Relaxed surfaces of NbTi4SbO13 (P2/m)

Miller indices refer to the conventional cell with roughly a = 12.5 Å, b = 3.8 Å, c = 10.4 Å, beta = 100.8°. A slab's termination, or an adsorbate's site, needn't be the most stable one. Unless it was free, the lattice is the bulk crystal's, which may come from another functional.

A (001) slab with H2O added as an adsorbate (2 H, 4 Nb, 53 O, 4 Sb and 16 Ti atoms), relaxed in r2SCAN+U with the first 28 atoms held:
79
Lattice="7.6235 0 0 0 12.5486 0 0 0 23.3561" pbc="T T F"
O 3.81 8.244 6.121
O 7.621 8.244 6.119
O 1.905 5.97 6.225
O 5.716 5.971 6.225
O 1.903 1.962 6.307
O 5.715 1.961 6.306
O 3.811 4.402 6.34
O 7.622 4.402 6.34
O 1.904 10.551 6.349
O 5.715 10.552 6.352
O 3.809 12.162 6.406
O 7.622 12.16 6.406
Sb 3.811 6.419 6.644
Sb 7.622 6.419 6.643
Ti 1.904 3.718 6.749
Ti 5.716 3.717 6.748
Ti 3.81 10.151 6.691
Ti 7.622 10.152 6.689
Ti 1.904 0.083 6.779
Ti 5.715 0.081 6.779
O 1.905 3.834 8.447
O 5.717 3.833 8.448
O 3.81 10.027 8.432
O 7.621 10.027 8.432
O 1.905 0.093 8.493
O 5.715 0.091 8.492
O 3.811 6.437 8.501
O 7.621 6.438 8.501
Ti 1.89 0.172 10.418
Ti 5.712 0.169 10.414
O 1.894 1.962 10.421
O 5.711 1.959 10.424
Ti 1.906 3.75 10.438
Ti 5.707 3.746 10.437
O 3.808 4.25 10.419
O 7.617 4.254 10.413
Nb 7.612 6.326 10.449
O 0.01 8.232 10.441
O 3.784 8.235 10.423
Nb 3.803 10.141 10.393
Nb 7.613 10.122 10.436
O 1.897 10.534 10.416
O 5.715 10.533 10.391
O 3.805 12.212 10.436
O 7.618 12.215 10.45
O 1.904 5.93 10.462
O 5.71 5.94 10.462
Nb 3.8 6.347 10.456
O 3.839 10.016 12.344
O 1.912 0.114 12.404
O 5.701 0.095 12.398
O 1.902 3.825 12.369
O 5.722 3.824 12.369
O 0.001 6.419 12.412
O 3.813 6.45 12.431
O 7.593 10.032 12.398
Ti 1.897 0.215 14.101
Ti 5.71 0.21 14.095
Ti 1.908 3.837 14.082
Ti 5.718 3.832 14.082
Ti 0.002 6.298 14.15
Ti 3.815 6.319 14.17
Sb 3.805 10.057 14.196
Sb 0.001 10.061 14.282
O 0.002 4.294 14.462
O 3.814 4.313 14.457
O 1.91 5.918 14.516
O 5.719 5.915 14.516
O 3.807 12.076 14.514
O 7.612 12.088 14.5
O 1.911 1.967 14.566
O 5.712 1.96 14.562
O 1.915 10.505 14.579
O 0.002 8.182 14.709
O 5.696 10.499 14.652
O 3.818 8.238 14.76
H 7.606 9.017 16.577
O 7.603 9.993 16.598
H 6.695 10.244 16.807

A (001) slab with H2O added as an adsorbate (2 H, 4 Nb, 53 O, 4 Sb and 16 Ti atoms), relaxed in r2SCAN+U with the first 28 atoms held:
79
Lattice="7.6235 0 0 0 12.5486 0 0 0 23.3561" pbc="T T F"
O 3.81 8.244 6.121
O 7.621 8.244 6.119
O 1.905 5.97 6.225
O 5.716 5.971 6.225
O 1.903 1.962 6.307
O 5.715 1.961 6.306
O 3.811 4.402 6.34
O 7.622 4.402 6.34
O 1.904 10.551 6.349
O 5.715 10.552 6.352
O 3.809 12.162 6.406
O 7.622 12.16 6.406
Sb 3.811 6.419 6.644
Sb 7.622 6.419 6.643
Ti 1.904 3.718 6.749
Ti 5.716 3.717 6.748
Ti 3.81 10.151 6.691
Ti 7.622 10.152 6.689
Ti 1.904 0.083 6.779
Ti 5.715 0.081 6.779
O 1.905 3.834 8.447
O 5.717 3.833 8.448
O 3.81 10.027 8.432
O 7.621 10.027 8.432
O 1.905 0.093 8.493
O 5.715 0.091 8.492
O 3.811 6.437 8.501
O 7.621 6.438 8.501
Ti 1.905 0.173 10.419
Ti 5.716 0.173 10.418
O 1.905 1.961 10.425
O 5.721 1.959 10.42
Ti 5.723 3.749 10.429
Ti 1.907 3.751 10.428
O 0 4.251 10.424
O 3.812 4.255 10.406
Nb 3.812 6.335 10.45
O 3.818 8.234 10.427
O 7.62 8.238 10.436
Nb 0.001 10.134 10.395
Nb 3.813 10.131 10.399
O 1.905 10.537 10.393
O 5.715 10.538 10.393
O 3.81 12.217 10.444
O 7.622 12.22 10.44
O 1.906 5.931 10.463
O 5.718 5.933 10.478
Nb 0.002 6.343 10.494
O 1.902 0.092 12.411
O 5.713 0.093 12.411
O 1.928 3.82 12.358
O 5.701 3.802 12.359
O 3.791 6.449 12.423
O 3.808 10.026 12.358
O 7.62 10.053 12.35
O 0.016 6.441 12.455
Ti 1.906 0.206 14.108
Ti 5.706 0.202 14.108
Ti 1.928 3.824 14.068
Ti 5.705 3.814 14.07
Ti 3.803 6.318 14.157
Ti 7.588 6.254 14.232
Sb 3.804 10.056 14.213
Sb 7.616 10.08 14.205
O 0.002 4.289 14.415
O 3.823 4.286 14.449
O 1.939 5.885 14.534
O 5.703 5.908 14.477
O 3.805 12.079 14.514
O 7.618 12.083 14.52
O 1.914 1.96 14.561
O 5.713 1.955 14.565
O 1.904 10.518 14.632
O 5.705 10.52 14.629
O 3.801 8.23 14.75
O 7.612 8.284 14.776
O 0.122 6.39 16.52
H 0.064 7.36 16.494
H 1.069 6.206 16.579

A (001) slab with H2O added as an adsorbate (2 H, 4 Nb, 53 O, 4 Sb and 16 Ti atoms), relaxed in r2SCAN+U with the first 28 atoms held:
79
Lattice="7.6235 0 0 0 12.5486 0 0 0 23.3561" pbc="T T F"
O 3.81 8.244 6.121
O 7.621 8.244 6.119
O 1.905 5.97 6.225
O 5.716 5.971 6.225
O 1.903 1.962 6.307
O 5.715 1.961 6.306
O 3.811 4.402 6.34
O 7.622 4.402 6.34
O 1.904 10.551 6.349
O 5.715 10.552 6.352
O 3.809 12.162 6.406
O 7.622 12.16 6.406
Sb 3.811 6.419 6.644
Sb 7.622 6.419 6.643
Ti 1.904 3.718 6.749
Ti 5.716 3.717 6.748
Ti 3.81 10.151 6.691
Ti 7.622 10.152 6.689
Ti 1.904 0.083 6.779
Ti 5.715 0.081 6.779
O 1.905 3.834 8.447
O 5.717 3.833 8.448
O 3.81 10.027 8.432
O 7.621 10.027 8.432
O 1.905 0.093 8.493
O 5.715 0.091 8.492
O 3.811 6.437 8.501
O 7.621 6.438 8.501
Ti 5.712 0.172 10.417
O 1.903 1.959 10.444
O 5.713 1.962 10.427
Ti 1.904 3.749 10.431
Ti 5.714 3.751 10.433
O 3.811 4.252 10.413
O 7.62 4.254 10.413
O 3.804 8.234 10.421
O 7.621 8.234 10.424
Nb 3.809 10.134 10.399
Nb 7.62 10.132 10.395
O 1.902 10.537 10.405
O 5.714 10.541 10.385
O 7.622 12.217 10.446
Ti 1.897 0.17 10.451
O 1.904 5.935 10.461
O 5.716 5.934 10.466
Nb 3.807 6.341 10.456
Nb 7.619 6.338 10.455
O 3.807 12.217 10.456
O 5.728 0.091 12.402
O 5.719 3.827 12.37
O 1.906 3.855 12.354
O 0.001 6.449 12.427
O 3.814 6.451 12.427
O 3.827 10.009 12.351
O 7.599 10.021 12.35
O 1.888 0.087 12.451
Ti 5.712 0.198 14.099
Ti 5.72 3.84 14.081
Ti 1.911 3.869 14.066
Ti 1.916 0.214 14.168
Ti 3.818 6.33 14.168
Ti 7.622 6.327 14.168
Sb 3.807 10.047 14.206
Sb 7.617 10.045 14.204
O 1.925 2.009 14.549
O 0.002 4.316 14.46
O 3.818 4.318 14.458
O 1.909 5.93 14.509
O 5.721 5.925 14.509
O 3.825 12.062 14.484
O 7.602 12.057 14.533
O 5.725 1.956 14.564
O 1.901 10.484 14.602
O 5.711 10.488 14.634
O 3.812 8.226 14.748
O 7.621 8.226 14.747
O 1.836 0.201 16.552
H 1.909 1.165 16.598
H 0.91 0.015 16.739

A (001) slab with H2O added as an adsorbate (2 H, 4 Nb, 53 O, 4 Sb and 16 Ti atoms), relaxed in r2SCAN+U with the first 28 atoms held:
79
Lattice="7.6235 0 0 0 12.5486 0 0 0 23.3561" pbc="T T F"
O 3.81 8.244 6.121
O 7.621 8.244 6.119
O 1.905 5.97 6.225
O 5.716 5.971 6.225
O 1.903 1.962 6.307
O 5.715 1.961 6.306
O 3.811 4.402 6.34
O 7.622 4.402 6.34
O 1.904 10.551 6.349
O 5.715 10.552 6.352
O 3.809 12.162 6.406
O 7.622 12.16 6.406
Sb 3.811 6.419 6.644
Sb 7.622 6.419 6.643
Ti 1.904 3.718 6.749
Ti 5.716 3.717 6.748
Ti 3.81 10.151 6.691
Ti 7.622 10.152 6.689
Ti 1.904 0.083 6.779
Ti 5.715 0.081 6.779
O 1.905 3.834 8.447
O 5.717 3.833 8.448
O 3.81 10.027 8.432
O 7.621 10.027 8.432
O 1.905 0.093 8.493
O 5.715 0.091 8.492
O 3.811 6.437 8.501
O 7.621 6.438 8.501
Ti 1.891 0.17 10.41
Ti 5.72 0.169 10.407
O 1.891 1.964 10.4
O 5.727 1.963 10.404
Ti 1.914 3.743 10.43
Ti 5.705 3.743 10.429
O 3.811 4.249 10.405
O 7.622 4.253 10.422
Nb 7.617 6.318 10.431
Nb 3.804 6.352 10.45
O 3.796 8.231 10.426
Nb 3.807 10.148 10.388
O 1.892 10.53 10.432
O 5.726 10.533 10.404
O 3.808 12.205 10.41
O 1.908 5.933 10.463
O 5.712 5.937 10.463
O 0.001 8.226 10.46
Nb 7.616 10.111 10.498
O 7.621 12.209 10.471
O 3.846 10.029 12.325
O 5.663 0.14 12.376
O 1.949 0.156 12.377
O 1.938 3.814 12.362
O 5.688 3.817 12.361
O 0.002 6.401 12.407
O 3.812 6.44 12.442
O 7.589 10 12.48
Ti 1.914 0.237 14.075
Ti 5.695 0.239 14.073
Ti 1.951 3.811 14.075
Ti 5.677 3.814 14.073
Ti 0.003 6.144 14.113
Ti 3.813 6.344 14.173
Sb 3.809 10.094 14.175
O 0.001 4.242 14.41
Sb -0.001 10.186 14.388
O 7.613 12.211 14.421
O 3.815 4.317 14.463
O 1.905 5.899 14.524
O 5.725 5.907 14.522
O 1.936 10.562 14.499
O 3.805 12.124 14.49
O 1.951 1.985 14.576
O 5.67 1.985 14.571
O 5.673 10.566 14.591
O 0.039 8.144 14.727
O 3.811 8.261 14.721
H 0.072 8.222 15.697
O 0.069 10.093 16.363
H 6.872 10.45 16.718

A (001) slab with NH3 added as an adsorbate (3 H, 1 N, 4 Nb, 52 O, 4 Sb and 16 Ti atoms), relaxed in r2SCAN+U with the first 28 atoms held:
80
Lattice="7.6235 0 0 0 12.5486 0 0 0 23.3561" pbc="T T F"
O 3.81 8.244 6.121
O 7.621 8.244 6.119
O 1.905 5.97 6.225
O 5.716 5.971 6.225
O 1.903 1.962 6.307
O 5.715 1.961 6.306
O 3.811 4.402 6.34
O 7.622 4.402 6.34
O 1.904 10.551 6.349
O 5.715 10.552 6.352
O 3.809 12.162 6.406
O 7.622 12.16 6.406
Sb 3.811 6.419 6.644
Sb 7.622 6.419 6.643
Ti 1.904 3.718 6.749
Ti 5.716 3.717 6.748
Ti 3.81 10.151 6.691
Ti 7.622 10.152 6.689
Ti 1.904 0.083 6.779
Ti 5.715 0.081 6.779
O 1.905 3.834 8.447
O 5.717 3.833 8.448
O 3.81 10.027 8.432
O 7.621 10.027 8.432
O 1.905 0.093 8.493
O 5.715 0.091 8.492
O 3.811 6.437 8.501
O 7.621 6.438 8.501
Ti 1.876 0.17 10.411
Ti 5.7 0.169 10.411
O 1.859 1.96 10.422
O 5.669 1.96 10.422
Ti 1.896 3.746 10.436
Ti 5.701 3.746 10.435
O 7.613 4.248 10.41
O 3.803 4.25 10.419
Nb 7.609 6.324 10.448
O 3.71 8.233 10.421
O 7.62 8.231 10.449
Nb 3.791 10.137 10.388
Nb 7.607 10.119 10.45
O 1.885 10.542 10.406
O 5.704 10.524 10.401
O 3.797 12.208 10.433
O 7.607 12.218 10.449
O 1.898 5.92 10.459
O 5.702 5.94 10.46
Nb 3.792 6.345 10.452
O 3.812 10.013 12.34
O 1.91 0.103 12.397
O 5.698 0.104 12.398
O 1.899 3.822 12.369
O 5.715 3.823 12.368
O 7.62 6.4 12.406
O 3.811 6.454 12.431
O 7.606 10.046 12.414
Ti 1.89 0.208 14.093
Ti 5.706 0.212 14.093
Ti 1.898 3.831 14.082
Ti 5.713 3.833 14.082
Ti 7.618 6.302 14.147
Ti 3.805 6.314 14.167
Sb 3.8 10.058 14.189
Sb 7.608 10.047 14.308
O 3.805 4.306 14.458
O 7.618 4.285 14.469
O 1.901 5.907 14.516
O 5.709 5.909 14.517
O 3.797 12.082 14.511
O 7.609 12.1 14.509
O 1.912 1.957 14.571
O 5.709 1.961 14.572
O 1.914 10.505 14.62
O 5.681 10.499 14.629
O 7.613 8.16 14.674
O 3.799 8.24 14.768
N 7.616 10.075 16.582
H 0.792 9.529 16.88
H 6.764 9.621 16.893
H 0.047 11.018 16.952

A (001) slab with NH3 added as an adsorbate (3 H, 1 N, 4 Nb, 52 O, 4 Sb and 16 Ti atoms), relaxed in r2SCAN+U with the first 28 atoms held:
80
Lattice="7.6235 0 0 0 12.5486 0 0 0 23.3561" pbc="T T F"
O 3.81 8.244 6.121
O 7.621 8.244 6.119
O 1.905 5.97 6.225
O 5.716 5.971 6.225
O 1.903 1.962 6.307
O 5.715 1.961 6.306
O 3.811 4.402 6.34
O 7.622 4.402 6.34
O 1.904 10.551 6.349
O 5.715 10.552 6.352
O 3.809 12.162 6.406
O 7.622 12.16 6.406
Sb 3.811 6.419 6.644
Sb 7.622 6.419 6.643
Ti 1.904 3.718 6.749
Ti 5.716 3.717 6.748
Ti 3.81 10.151 6.691
Ti 7.622 10.152 6.689
Ti 1.904 0.083 6.779
Ti 5.715 0.081 6.779
O 1.905 3.834 8.447
O 5.717 3.833 8.448
O 3.81 10.027 8.432
O 7.621 10.027 8.432
O 1.905 0.093 8.493
O 5.715 0.091 8.492
O 3.811 6.437 8.501
O 7.621 6.438 8.501
Ti 1.9 0.172 10.417
Ti 5.714 0.171 10.418
O 1.906 1.958 10.426
O 5.713 1.958 10.424
Ti 1.899 3.75 10.423
Ti 5.721 3.749 10.424
O -0.001 4.245 10.42
O 3.81 4.253 10.408
Nb 3.808 6.329 10.445
O 0.001 8.24 10.444
O 3.815 8.232 10.429
Nb 0.001 10.131 10.391
Nb 3.812 10.127 10.397
O 1.906 10.535 10.39
O 5.714 10.536 10.396
O 3.809 12.213 10.449
O 7.622 12.223 10.44
O 1.906 5.928 10.469
O 5.715 5.926 10.471
Nb 7.621 6.342 10.509
O 0.003 10.068 12.348
O 1.902 0.091 12.416
O 5.717 0.094 12.415
O 1.917 3.807 12.358
O 5.705 3.808 12.358
O 3.808 6.45 12.422
O 3.804 10.02 12.359
O 7.623 6.429 12.454
Ti 1.907 0.198 14.112
Ti 5.711 0.203 14.111
Ti 1.915 3.821 14.065
Ti 5.706 3.821 14.065
Ti 3.81 6.309 14.152
Sb 3.81 10.05 14.213
Sb 7.622 10.073 14.2
Ti 0 6.281 14.258
O 7.622 4.279 14.443
O 3.81 4.282 14.452
O 1.926 5.89 14.505
O 5.693 5.891 14.503
O 0.002 12.078 14.53
O 3.805 12.071 14.522
O 1.911 1.955 14.575
O 5.713 1.956 14.576
O 1.909 10.509 14.638
O 5.711 10.514 14.638
O 7.619 8.268 14.74
O 3.81 8.226 14.766
N 7.619 6.322 16.565
H 0.836 6.798 16.87
H 6.817 6.86 16.87
H 7.584 5.403 16.988

A (001) slab with NH3 added as an adsorbate (3 H, 1 N, 4 Nb, 52 O, 4 Sb and 16 Ti atoms), relaxed in r2SCAN+U with the first 28 atoms held:
80
Lattice="7.6235 0 0 0 12.5486 0 0 0 23.3561" pbc="T T F"
O 3.81 8.244 6.121
O 7.621 8.244 6.119
O 1.905 5.97 6.225
O 5.716 5.971 6.225
O 1.903 1.962 6.307
O 5.715 1.961 6.306
O 3.811 4.402 6.34
O 7.622 4.402 6.34
O 1.904 10.551 6.349
O 5.715 10.552 6.352
O 3.809 12.162 6.406
O 7.622 12.16 6.406
Sb 3.811 6.419 6.644
Sb 7.622 6.419 6.643
Ti 1.904 3.718 6.749
Ti 5.716 3.717 6.748
Ti 3.81 10.151 6.691
Ti 7.622 10.152 6.689
Ti 1.904 0.083 6.779
Ti 5.715 0.081 6.779
O 1.905 3.834 8.447
O 5.717 3.833 8.448
O 3.81 10.027 8.432
O 7.621 10.027 8.432
O 1.905 0.093 8.493
O 5.715 0.091 8.492
O 3.811 6.437 8.501
O 7.621 6.438 8.501
Ti 1.891 0.17 10.411
Ti 5.716 0.169 10.411
O 1.9 1.961 10.421
O 5.711 1.96 10.422
Ti 1.906 3.746 10.436
Ti 5.71 3.746 10.436
O 3.809 4.248 10.419
O 7.62 4.248 10.41
Nb 7.618 6.324 10.449
O 3.807 8.233 10.424
O 7.618 8.231 10.45
Nb 3.809 10.139 10.389
O 1.898 10.534 10.404
O 5.719 10.534 10.404
O 3.809 12.209 10.432
O 7.621 12.219 10.448
O 1.907 5.93 10.459
O 5.711 5.93 10.46
Nb 3.806 6.344 10.453
Nb 7.621 10.119 10.451
O 3.811 10.018 12.341
O 1.917 0.106 12.396
O 5.703 0.104 12.396
O 1.901 3.822 12.368
O 5.72 3.823 12.368
O 3.81 6.449 12.432
O 7.622 6.398 12.406
O 7.62 10.05 12.414
Ti 1.901 0.211 14.091
Ti 5.717 0.211 14.091
Ti 1.902 3.832 14.082
Ti 5.717 3.832 14.081
Ti 7.622 6.302 14.148
Ti 3.81 6.314 14.168
Sb 3.81 10.06 14.19
Sb 7.621 10.048 14.308
O 3.81 4.307 14.458
O 7.622 4.285 14.468
O 1.907 5.908 14.518
O 5.714 5.909 14.517
O 3.81 12.085 14.51
O 7.62 12.103 14.507
O 1.912 1.96 14.571
O 5.71 1.96 14.57
O 1.926 10.505 14.621
O 5.693 10.502 14.627
O 0 8.161 14.672
O 3.809 8.242 14.769
N 0.003 10.084 16.58
H 0.834 9.594 16.888
H 6.804 9.58 16.891
H 7.62 11.031 16.942

A (001) slab (4 Nb, 52 O, 4 Sb and 16 Ti atoms), relaxed in r2SCAN+U with the first 28 atoms held:
76
Lattice="7.6235 0 0 0 12.5486 0 0 0 23.3561" pbc="T T F"
O 3.81 8.244 6.121
O 7.621 8.244 6.119
O 1.905 5.97 6.225
O 5.716 5.971 6.225
O 1.903 1.962 6.307
O 5.715 1.961 6.306
O 3.811 4.402 6.34
O 7.622 4.402 6.34
O 1.904 10.551 6.349
O 5.715 10.552 6.352
O 3.809 12.162 6.406
O 7.622 12.16 6.406
Sb 3.811 6.419 6.644
Sb 7.622 6.419 6.643
Ti 1.904 3.718 6.749
Ti 5.716 3.717 6.748
Ti 3.81 10.151 6.691
Ti 7.622 10.152 6.689
Ti 1.904 0.083 6.779
Ti 5.715 0.081 6.779
O 1.905 3.834 8.447
O 5.717 3.833 8.448
O 3.81 10.027 8.432
O 7.621 10.027 8.432
O 1.905 0.093 8.493
O 5.715 0.091 8.492
O 3.811 6.437 8.501
O 7.621 6.438 8.501
Ti 1.895 0.172 10.421
Ti 5.714 0.172 10.421
O 1.895 1.961 10.429
O 5.708 1.96 10.428
Ti 1.906 3.749 10.438
Ti 5.711 3.749 10.437
O 3.808 4.25 10.417
O 7.62 4.254 10.415
O 3.805 8.236 10.429
O 7.619 8.234 10.429
Nb 3.809 10.137 10.402
Nb 7.621 10.126 10.4
O 1.902 10.538 10.396
O 5.715 10.537 10.396
O 3.808 12.216 10.443
O 7.62 12.22 10.444
O 1.904 5.933 10.463
O 5.713 5.933 10.464
Nb 3.806 6.343 10.457
Nb 7.618 6.332 10.456
O 1.905 0.089 12.412
O 5.712 0.089 12.412
O 1.902 3.829 12.367
O 5.719 3.829 12.367
O 0 6.44 12.425
O 3.811 6.442 12.428
O 3.809 10.029 12.358
O 7.622 10.029 12.356
Ti 1.903 0.204 14.11
Ti 5.715 0.204 14.11
Ti 1.904 3.839 14.081
Ti 5.718 3.839 14.08
Ti 0 6.319 14.168
Ti 3.811 6.316 14.169
Sb 3.809 10.048 14.216
Sb 7.621 10.05 14.215
O 0 4.307 14.454
O 3.812 4.31 14.452
O 1.905 5.917 14.509
O 5.718 5.917 14.508
O 3.809 12.064 14.519
O 7.621 12.068 14.517
O 1.909 1.96 14.553
O 5.718 1.959 14.553
O 1.902 10.497 14.632
O 5.717 10.497 14.632
O 3.81 8.225 14.741
O 7.622 8.225 14.737
